Relaxed structures from a DFT study of the step Mo(CO)6 → Mo(CO)5* + CO on α-cristobalite SiO2(101) with 4.9 single silanols per nm²

They can include metastable forms, forms that only their symmetry keeps from distorting, and reference structures, such as a clean host or a free molecule. Many lattices were held, and may come from another functional. Learned potentials proposed many of the starting structures, and made any amorphous part.

A slab (16 H, 64 O and 32 Si atoms), relaxed in r2SCAN+rVV10 with the first 40 atoms held:
112
Lattice="12.8567 0 0 -2.0524 12.6918 0 0 0 18" pbc="T T F"
H 7.08 2.814 4.75
H 3.353 5.987 4.75
H -0.375 9.16 4.75
H 8.755 12.333 4.75
H 1.73 0.184 5.224
H 10.859 3.357 5.224
H 7.132 6.53 5.224
H 3.405 9.703 5.224
O 5.86 1.102 6.082
Si 6.589 2.542 6.105
O 2.133 4.275 6.082
Si 2.862 5.715 6.105
O 11.262 7.448 6.082
Si -0.866 8.888 6.105
O 7.535 10.621 6.082
Si 8.264 12.061 6.105
O 9.267 0.518 6.524
O 5.539 3.691 6.524
O 1.812 6.864 6.524
O 10.941 10.037 6.524
Si 2.254 0.295 6.593
O 0 2.816 6.648
Si 11.383 3.467 6.593
O 9.129 5.989 6.648
Si 7.656 6.64 6.593
O 5.402 9.162 6.648
Si 3.929 9.813 6.593
O 1.675 12.335 6.648
O 2.383 1.84 7.04
O 11.512 5.013 7.04
O 7.785 8.186 7.04
O 4.058 11.358 7.04
Si 5.232 0.017 7.095
Si 1.505 3.19 7.095
Si 10.634 6.363 7.095
Si 6.907 9.536 7.095
O 7.806 2.577 7.164
O 4.078 5.75 7.164
O 0.351 8.923 7.164
O 9.481 12.096 7.164
Si 9.106 1.719 7.605
O 10.408 2.675 7.615
Si 5.378 4.892 7.604
O 6.681 5.848 7.615
Si 1.651 8.065 7.604
O 2.954 9.021 7.615
Si 10.78 11.238 7.604
O -0.774 12.194 7.615
O 5.249 0.659 8.574
O 1.521 3.832 8.574
O 10.651 7.005 8.574
O 6.924 10.178 8.574
O 8.914 1.146 9.104
O 5.187 4.319 9.104
O 1.46 7.492 9.104
O 10.589 10.665 9.104
Si 4.564 0.428 10.012
O 0.041 2.189 9.992
Si 0.837 3.601 10.012
O 9.17 5.362 9.992
Si 9.966 6.774 10.012
O 5.443 8.534 9.992
Si 6.239 9.947 10.012
O 1.715 11.708 9.992
O 3.554 1.647 10.334
O -0.173 4.82 10.335
O 8.956 7.992 10.335
O 5.229 11.165 10.334
Si 9.372 1.368 10.644
Si 5.644 4.541 10.644
Si 1.917 7.715 10.644
Si 11.047 10.887 10.644
O 10.842 0.763 10.912
O 7.115 3.936 10.911
O 3.387 7.109 10.912
O -0.34 10.282 10.911
O 9.489 2.938 11.007
O 5.761 6.111 11.007
O 2.034 9.284 11.006
O -1.693 12.456 11.006
O 5.72 0.447 11.146
Si 12.391 1.145 11.135
O 1.993 3.621 11.145
Si 8.663 4.318 11.134
O 11.122 6.793 11.145
Si 4.936 7.491 11.135
O 7.395 9.966 11.145
Si 1.208 10.664 11.135
Si 3.318 2.758 11.493
Si -0.41 5.932 11.493
Si 8.72 9.104 11.493
Si 4.992 12.277 11.493
O 8.311 0.588 11.587
O 4.584 3.761 11.587
O 0.856 6.935 11.587
O 9.986 10.107 11.587
O -0.224 1.827 12.596
O 8.904 5.001 12.596
O 5.178 8.174 12.596
O 1.45 11.347 12.596
H 0.685 1.785 12.927
O 2.968 2.026 12.906
H 9.813 4.959 12.927
O -0.759 5.2 12.906
H 6.087 8.134 12.926
O 8.37 8.372 12.906
H 2.359 11.306 12.927
O 4.643 11.544 12.905
H 3.354 1.157 13.069
H -0.372 4.332 13.07
H 8.755 7.504 13.069
H 5.029 10.675 13.068

A slab (16 H, 64 O and 32 Si atoms), relaxed in rev-vdW-DF2 with the first 40 atoms held:
112
Lattice="12.8567 0 0 -2.0524 12.6918 0 0 0 18" pbc="T T F"
H 7.08 2.814 4.75
H 3.353 5.987 4.75
H -0.375 9.16 4.75
H 8.755 12.333 4.75
H 1.73 0.184 5.224
H 10.859 3.357 5.224
H 7.132 6.53 5.224
H 3.405 9.703 5.224
O 5.86 1.102 6.082
Si 6.589 2.542 6.105
O 2.133 4.275 6.082
Si 2.862 5.715 6.105
O 11.262 7.448 6.082
Si -0.866 8.888 6.105
O 7.535 10.621 6.082
Si 8.264 12.061 6.105
O 9.267 0.518 6.524
O 5.539 3.691 6.524
O 1.812 6.864 6.524
O 10.941 10.037 6.524
Si 2.254 0.295 6.593
O 0 2.816 6.648
Si 11.383 3.467 6.593
O 9.129 5.989 6.648
Si 7.656 6.64 6.593
O 5.402 9.162 6.648
Si 3.929 9.813 6.593
O 1.675 12.335 6.648
O 2.383 1.84 7.04
O 11.512 5.013 7.04
O 7.785 8.186 7.04
O 4.058 11.358 7.04
Si 5.232 0.017 7.095
Si 1.505 3.19 7.095
Si 10.634 6.363 7.095
Si 6.907 9.536 7.095
O 7.806 2.577 7.164
O 4.078 5.75 7.164
O 0.351 8.923 7.164
O 9.481 12.096 7.164
Si 9.106 1.714 7.627
O 10.418 2.676 7.648
Si 5.379 4.887 7.627
O 6.69 5.849 7.648
Si 1.652 8.06 7.627
O 2.963 9.022 7.647
Si 10.781 11.233 7.627
O -0.764 12.195 7.647
O 5.253 0.67 8.585
O 1.526 3.843 8.585
O 10.655 7.016 8.585
O 6.928 10.189 8.585
O 8.898 1.132 9.135
O 5.171 4.305 9.135
O 1.444 7.478 9.135
O 10.573 10.651 9.135
Si 4.557 0.427 10.028
O 0.049 2.165 10.005
Si 0.83 3.6 10.028
O 9.178 5.338 10.005
Si 9.959 6.773 10.028
O 5.451 8.511 10.005
Si 6.232 9.946 10.028
O 1.723 11.684 10.005
O 3.519 1.64 10.345
O -0.209 4.813 10.345
O 8.921 7.986 10.345
O 5.194 11.159 10.345
Si 9.381 1.342 10.685
Si 5.653 4.515 10.685
Si 1.926 7.688 10.685
Si 11.055 10.861 10.685
O 10.855 0.705 10.935
O 7.128 3.878 10.935
O 3.4 7.051 10.935
O -0.327 10.224 10.935
O 9.533 2.917 11.065
O 5.806 6.09 11.065
O 2.078 9.263 11.066
O -1.649 12.436 11.065
O 5.711 0.473 11.182
Si 12.405 1.125 11.172
O 1.983 3.646 11.182
Si 8.678 4.298 11.172
O 11.113 6.819 11.182
Si 4.951 7.471 11.172
O 7.385 9.992 11.182
Si 1.223 10.644 11.172
Si 3.299 2.746 11.53
Si -0.428 5.919 11.53
Si 8.701 9.092 11.53
Si 4.974 12.265 11.53
O 8.317 0.563 11.647
O 4.589 3.736 11.647
O 0.862 6.909 11.647
O 9.992 10.082 11.647
O -0.224 1.837 12.638
O 8.905 5.01 12.638
O 5.178 8.183 12.638
O 1.45 11.356 12.638
O 2.918 1.991 12.94
O -0.809 5.164 12.94
O 8.32 8.337 12.94
O 4.593 11.51 12.94
H 0.696 1.792 12.974
H 9.825 4.965 12.974
H 6.098 8.139 12.974
H 2.371 11.313 12.974
H 3.284 1.098 13.081
H -0.444 4.271 13.081
H 8.686 7.443 13.081
H 4.959 10.616 13.081

A slab (16 H, 64 O and 32 Si atoms), relaxed in PBEsol with the first 40 atoms held:
112
Lattice="12.8567 0 0 -2.0524 12.6918 0 0 0 18" pbc="T T F"
H 7.08 2.814 4.75
H 3.353 5.987 4.75
H -0.375 9.16 4.75
H 8.755 12.333 4.75
H 1.73 0.184 5.224
H 10.859 3.357 5.224
H 7.132 6.53 5.224
H 3.405 9.703 5.224
O 5.86 1.102 6.082
Si 6.589 2.542 6.105
O 2.133 4.275 6.082
Si 2.862 5.715 6.105
O 11.262 7.448 6.082
Si -0.866 8.888 6.105
O 7.535 10.621 6.082
Si 8.264 12.061 6.105
O 9.267 0.518 6.524
O 5.539 3.691 6.524
O 1.812 6.864 6.524
O 10.941 10.037 6.524
Si 2.254 0.295 6.593
O 0 2.816 6.648
Si 11.383 3.467 6.593
O 9.129 5.989 6.648
Si 7.656 6.64 6.593
O 5.402 9.162 6.648
Si 3.929 9.813 6.593
O 1.675 12.335 6.648
O 2.383 1.84 7.04
O 11.512 5.013 7.04
O 7.785 8.186 7.04
O 4.058 11.358 7.04
Si 5.232 0.017 7.095
Si 1.505 3.19 7.095
Si 10.634 6.363 7.095
Si 6.907 9.536 7.095
O 7.806 2.577 7.164
O 4.078 5.75 7.164
O 0.351 8.923 7.164
O 9.481 12.096 7.164
Si 9.108 1.717 7.623
O 10.416 2.676 7.635
Si 5.381 4.89 7.623
O 6.688 5.849 7.635
Si 1.653 8.063 7.623
O 2.961 9.022 7.635
Si 10.783 11.236 7.623
O -0.766 12.195 7.635
O 5.25 0.659 8.583
O 1.523 3.832 8.583
O 10.652 7.005 8.583
O 6.925 10.178 8.583
O 8.915 1.163 9.142
O 5.188 4.336 9.142
O 1.461 7.509 9.142
O 10.59 10.682 9.142
Si 4.549 0.427 10.022
O 0.021 2.18 10.004
Si 0.821 3.6 10.022
O 9.15 5.353 10.004
Si 9.951 6.773 10.022
O 5.423 8.526 10.004
Si 6.224 9.945 10.022
O 1.696 11.699 10.004
O 3.527 1.652 10.325
O -0.2 4.825 10.325
O 8.929 7.998 10.325
O 5.202 11.171 10.325
Si 9.349 1.381 10.702
Si 5.621 4.554 10.702
Si 1.894 7.726 10.702
Si 11.023 10.899 10.702
O 10.823 0.781 11.003
O 7.096 3.954 11.003
O 3.369 7.127 11.003
O -0.359 10.3 11.003
O 9.466 2.95 11.095
O 5.738 6.123 11.095
O 2.011 9.296 11.095
O -1.716 12.469 11.095
O 5.7 0.465 11.171
Si 12.379 1.176 11.198
O 1.972 3.638 11.17
Si 8.652 4.349 11.198
O 11.102 6.811 11.17
Si 4.925 7.522 11.198
O 7.374 9.984 11.171
Si 1.197 10.695 11.198
Si 3.287 2.742 11.513
Si -0.44 5.915 11.513
Si 8.689 9.088 11.513
Si 4.962 12.261 11.513
O 8.287 0.575 11.639
O 4.559 3.748 11.639
O 0.832 6.921 11.639
O 9.962 10.094 11.639
O -0.192 1.913 12.638
O 8.938 5.086 12.638
O 5.21 8.258 12.638
O 1.483 11.431 12.638
H 0.75 1.876 12.923
O 2.899 1.966 12.905
O -0.829 5.139 12.905
H 9.88 5.051 12.922
H 6.152 8.225 12.921
O 8.301 8.312 12.905
H 2.425 11.398 12.922
O 4.574 11.485 12.905
H 3.226 1.048 13.002
H -0.502 4.221 13.002
H 8.627 7.394 13.002
H 4.9 10.566 13.001

A slab (5 C, 16 H, 1 Mo, 69 O and 32 Si atoms), relaxed in r2SCAN+rVV10 with the first 40 atoms held:
123
Lattice="12.8567 0 0 -2.0524 12.6918 0 0 0 23" pbc="T T F"
H 7.08 2.814 4.75
H 3.353 5.987 4.75
H -0.375 9.16 4.75
H 8.755 12.333 4.75
H 1.73 0.184 5.224
H 10.859 3.357 5.224
H 7.132 6.53 5.224
H 3.405 9.703 5.224
O 5.86 1.102 6.082
Si 6.589 2.542 6.105
O 2.133 4.275 6.082
Si 2.862 5.715 6.105
O 11.262 7.448 6.082
Si -0.866 8.888 6.105
O 7.535 10.621 6.082
Si 8.264 12.061 6.105
O 9.266 0.518 6.524
O 5.539 3.691 6.524
O 1.812 6.864 6.524
O 10.942 10.037 6.524
Si 2.254 0.294 6.593
O 0 2.816 6.648
Si 11.383 3.467 6.593
O 9.129 5.989 6.648
Si 7.656 6.64 6.593
O 5.402 9.162 6.648
Si 3.929 9.813 6.593
O 1.675 12.335 6.648
O 2.383 1.84 7.04
O 11.512 5.013 7.04
O 7.785 8.186 7.04
O 4.058 11.358 7.04
Si 5.232 0.017 7.095
Si 1.505 3.19 7.095
Si 10.634 6.363 7.095
Si 6.907 9.536 7.095
O 7.806 2.577 7.164
O 4.078 5.75 7.164
O 0.351 8.923 7.164
O 9.48 12.096 7.164
Si 9.1 1.717 7.6
O 10.408 2.668 7.618
Si 5.38 4.893 7.601
O 6.68 5.851 7.615
Si 1.65 8.061 7.601
O 2.95 9.022 7.618
Si 10.783 11.242 7.604
O -0.771 12.195 7.616
O 5.237 0.67 8.571
O 1.552 3.82 8.579
O 10.642 7.003 8.578
O 6.94 10.179 8.574
O 8.851 1.122 9.081
O 5.205 4.32 9.1
O 1.451 7.454 9.085
O 10.621 10.693 9.118
Si 4.59 0.458 10.028
O 0.05 2.195 9.984
Si 0.88 3.587 10.024
O 9.232 5.344 10.039
Si 10.006 6.767 10.042
O 5.46 8.523 9.969
Si 6.265 9.927 10.013
O 1.763 11.721 10.03
O -0.118 4.816 10.336
O 5.247 11.138 10.347
O 3.579 1.658 10.386
O 9.005 7.985 10.396
Si 9.386 1.315 10.596
Si 5.707 4.547 10.625
Si 1.949 7.664 10.611
O 10.855 0.664 10.733
Si 11.076 10.922 10.656
O 3.425 7.062 10.842
O 7.164 3.907 10.87
O 2.065 9.246 10.931
O -0.31 10.302 10.936
O 9.535 2.878 10.963
O 5.836 6.116 10.986
O 5.775 0.47 11.128
Si 12.358 1.146 11.089
Si 8.715 4.262 11.14
O 11.19 6.79 11.144
Si 4.964 7.468 11.103
Si 1.253 10.62 11.095
O -1.666 12.483 11.06
O 2.022 3.58 11.168
O 7.411 9.927 11.153
Si 3.383 2.788 11.542
Si -0.36 5.912 11.507
Si 8.764 9.122 11.53
Si 5.02 12.267 11.485
O 8.367 0.537 11.594
O 4.641 3.806 11.585
O 0.913 6.915 11.6
O 10.02 10.143 11.595
O 12.464 1.926 12.511
O 8.918 4.853 12.635
O 5.147 8.158 12.568
O 1.58 11.208 12.603
H 2.524 11.4 12.763
O -0.692 5.156 12.907
O 4.584 11.548 12.889
O 3.193 2.093 12.991
H -0.361 4.253 13.004
H 9.827 4.916 12.958
H 6.001 8.026 13
O 8.454 8.481 12.987
H 4.987 10.698 13.104
H 12.57 1.381 13.302
H 9.175 8.043 13.449
H 3.877 2.207 13.655
O -1.283 8.313 13.785
C -0.541 9.158 14.032
C -0.982 11.903 14.443
O -1.931 12.562 14.432
Mo 0.625 10.707 14.664
C 2.211 9.443 15.068
O 3.056 8.733 15.37
C 1.631 12.35 15.364
O 4.187 0.613 15.752
C -0.034 10.332 16.47
O -0.42 10.108 17.533

A slab (5 C, 16 H, 1 Mo, 69 O and 32 Si atoms), relaxed in rev-vdW-DF2 with the first 40 atoms held:
123
Lattice="12.8567 0 0 -2.0524 12.6918 0 0 0 23" pbc="T T F"
H 7.08 2.814 4.75
H 3.353 5.987 4.75
H -0.375 9.16 4.75
H 8.755 12.333 4.75
H 1.73 0.184 5.224
H 10.859 3.357 5.224
H 7.132 6.53 5.224
H 3.405 9.703 5.224
O 5.86 1.102 6.082
Si 6.589 2.542 6.105
O 2.133 4.275 6.082
Si 2.862 5.715 6.105
O 11.262 7.448 6.082
Si -0.866 8.888 6.105
O 7.535 10.621 6.082
Si 8.264 12.061 6.105
O 9.266 0.518 6.524
O 5.539 3.691 6.524
O 1.812 6.864 6.524
O 10.942 10.037 6.524
Si 2.254 0.294 6.593
O 0 2.816 6.648
Si 11.383 3.467 6.593
O 9.129 5.989 6.648
Si 7.656 6.64 6.593
O 5.402 9.162 6.648
Si 3.929 9.813 6.593
O 1.675 12.335 6.648
O 2.383 1.84 7.04
O 11.512 5.013 7.04
O 7.785 8.186 7.04
O 4.058 11.358 7.04
Si 5.232 0.017 7.095
Si 1.505 3.19 7.095
Si 10.634 6.363 7.095
Si 6.907 9.536 7.095
O 7.806 2.577 7.164
O 4.078 5.75 7.164
O 0.351 8.923 7.164
O 9.48 12.096 7.164
Si 9.101 1.712 7.622
O 10.417 2.669 7.649
Si 5.382 4.889 7.623
O 6.69 5.852 7.646
Si 1.651 8.056 7.623
O 2.959 9.023 7.649
Si 10.784 11.237 7.626
O -0.761 12.197 7.648
O 5.23 0.678 8.584
O 1.556 3.831 8.59
O 10.64 7.015 8.589
O 6.944 10.192 8.584
O 8.838 1.104 9.109
O 5.194 4.304 9.13
O 1.439 7.435 9.115
O 10.612 10.674 9.148
O 0.048 2.184 10.002
Si 0.869 3.595 10.04
O 5.452 8.514 9.982
Si 6.25 9.936 10.025
Si 4.575 0.469 10.052
O 9.234 5.332 10.062
Si 9.994 6.776 10.062
O 1.757 11.713 10.068
O -0.155 4.824 10.341
O 5.207 11.148 10.344
O 3.544 1.67 10.406
O 8.967 7.992 10.412
Si 9.396 1.29 10.632
Si 1.959 7.639 10.649
Si 5.719 4.53 10.661
Si 11.084 10.901 10.696
O 10.868 0.61 10.757
O 7.176 3.855 10.9
O 3.438 7.006 10.873
O 9.579 2.86 11.004
O 5.885 6.109 11.025
O 2.111 9.229 10.973
O -0.303 10.246 10.978
Si 12.37 1.129 11.125
Si 4.979 7.454 11.138
Si 1.266 10.599 11.147
O -1.621 12.471 11.105
O 5.765 0.508 11.166
O 2.004 3.615 11.209
Si 8.731 4.243 11.182
O 11.178 6.828 11.182
O 7.389 9.962 11.19
Si -0.381 5.91 11.542
Si 4.999 12.266 11.515
Si 3.364 2.797 11.586
O 4.643 3.807 11.644
Si 8.738 9.127 11.569
O 8.371 0.518 11.651
O 0.916 6.899 11.659
O 10.015 10.138 11.654
O 12.458 1.921 12.557
O 5.153 8.163 12.611
O 8.926 4.842 12.688
O 1.592 11.182 12.671
H 2.555 11.358 12.828
O -0.746 5.132 12.939
O 4.535 11.516 12.913
O 3.155 2.093 13.044
H -0.41 4.218 13.03
H 9.848 4.906 13.01
H 6.019 8.032 13.046
O 8.398 8.475 13.03
H 4.934 10.646 13.108
H 12.597 1.372 13.355
H 9.123 8.042 13.514
H 3.857 2.189 13.706
O -1.338 8.321 13.931
C -0.57 9.162 14.147
C -0.935 11.931 14.547
O -1.873 12.622 14.551
Mo 0.645 10.691 14.748
C 2.2 9.38 15.135
O 3.034 8.638 15.426
C 1.696 12.304 15.457
O 4.274 0.558 15.866
C -0.008 10.336 16.565
O -0.395 10.126 17.64

A slab (5 C, 16 H, 1 Mo, 69 O and 32 Si atoms), relaxed in PBEsol with the first 40 atoms held:
123
Lattice="12.8567 0 0 -2.0524 12.6918 0 0 0 23" pbc="T T F"
H 7.08 2.814 4.75
H 3.353 5.987 4.75
H -0.375 9.16 4.75
H 8.755 12.333 4.75
H 1.73 0.184 5.224
H 10.859 3.357 5.224
H 7.132 6.53 5.224
H 3.405 9.703 5.224
O 5.86 1.102 6.082
Si 6.589 2.542 6.105
O 2.133 4.275 6.082
Si 2.862 5.715 6.105
O 11.262 7.448 6.082
Si -0.866 8.888 6.105
O 7.535 10.621 6.082
Si 8.264 12.061 6.105
O 9.266 0.518 6.524
O 5.539 3.691 6.524
O 1.812 6.864 6.524
O 10.942 10.037 6.524
Si 2.254 0.294 6.593
O 0 2.816 6.648
Si 11.383 3.467 6.593
O 9.129 5.989 6.648
Si 7.656 6.64 6.593
O 5.402 9.162 6.648
Si 3.929 9.813 6.593
O 1.675 12.335 6.648
O 2.383 1.84 7.04
O 11.512 5.013 7.04
O 7.785 8.186 7.04
O 4.058 11.358 7.04
Si 5.232 0.017 7.095
Si 1.505 3.19 7.095
Si 10.634 6.363 7.095
Si 6.907 9.536 7.095
O 7.806 2.577 7.164
O 4.078 5.75 7.164
O 0.351 8.923 7.164
O 9.48 12.096 7.164
Si 9.102 1.714 7.617
O 10.414 2.668 7.638
Si 5.385 4.893 7.617
O 6.688 5.855 7.634
Si 1.653 8.059 7.618
O 2.956 9.025 7.637
Si 10.787 11.241 7.623
O -0.763 12.198 7.635
O 5.213 0.653 8.591
O 1.556 3.815 8.59
O 10.629 7.004 8.59
O 6.947 10.19 8.577
O 8.842 1.122 9.108
O 5.224 4.335 9.134
O 1.461 7.45 9.115
O 10.638 10.71 9.157
O 0.017 2.204 10.007
Si 0.861 3.595 10.035
O 5.412 8.549 9.964
Si 6.235 9.951 10.007
Si 4.57 0.482 10.066
O 9.21 5.353 10.078
Si 9.988 6.781 10.065
O 1.722 11.752 10.135
O -0.147 4.837 10.312
O 5.214 11.178 10.307
O 3.572 1.711 10.402
O 8.98 8.009 10.413
Si 9.362 1.316 10.639
Si 5.704 4.592 10.674
Si 1.932 7.669 10.66
Si 11.059 10.948 10.716
O 10.836 0.661 10.793
O 3.415 7.08 10.94
O 9.517 2.882 11.012
O 7.151 3.938 10.985
O 5.847 6.169 11.028
O 2.04 9.257 10.977
Si 12.335 1.176 11.149
Si 4.959 7.519 11.149
O -0.337 10.319 11.063
O -1.674 12.513 11.135
O 5.768 0.522 11.165
O 1.987 3.61 11.206
Si 8.719 4.285 11.218
O 11.176 6.826 11.175
O 7.367 9.961 11.17
Si 1.236 10.636 11.21
Si -0.389 5.902 11.52
Si 4.989 12.265 11.496
O 8.349 0.525 11.649
Si 3.366 2.831 11.577
O 4.61 3.875 11.634
O 0.896 6.9 11.649
Si 8.721 9.145 11.554
O 9.976 10.172 11.643
O 12.438 1.983 12.566
O 5.193 8.254 12.599
O 8.995 4.874 12.708
O 1.625 11.169 12.734
H -0.469 4.165 12.946
O -0.766 5.099 12.897
H 2.602 11.324 12.855
O 4.517 11.469 12.862
O 3.185 2.135 13.037
H 9.942 4.937 12.964
H 6.098 8.166 12.966
O 8.355 8.507 13.012
H 4.882 10.567 12.988
H -0.192 1.453 13.362
H 9.068 8.079 13.517
H 3.888 2.279 13.689
O 11.416 8.56 14.099
C -0.635 9.372 14.279
O 0.368 0.246 14.613
C -0.804 12.175 14.599
Mo 0.667 10.833 14.819
C 2.09 9.44 15.313
C 1.813 12.358 15.526
O 2.839 8.654 15.697
O 4.445 0.56 15.972
C -0.02 10.59 16.625
O -0.43 10.445 17.701
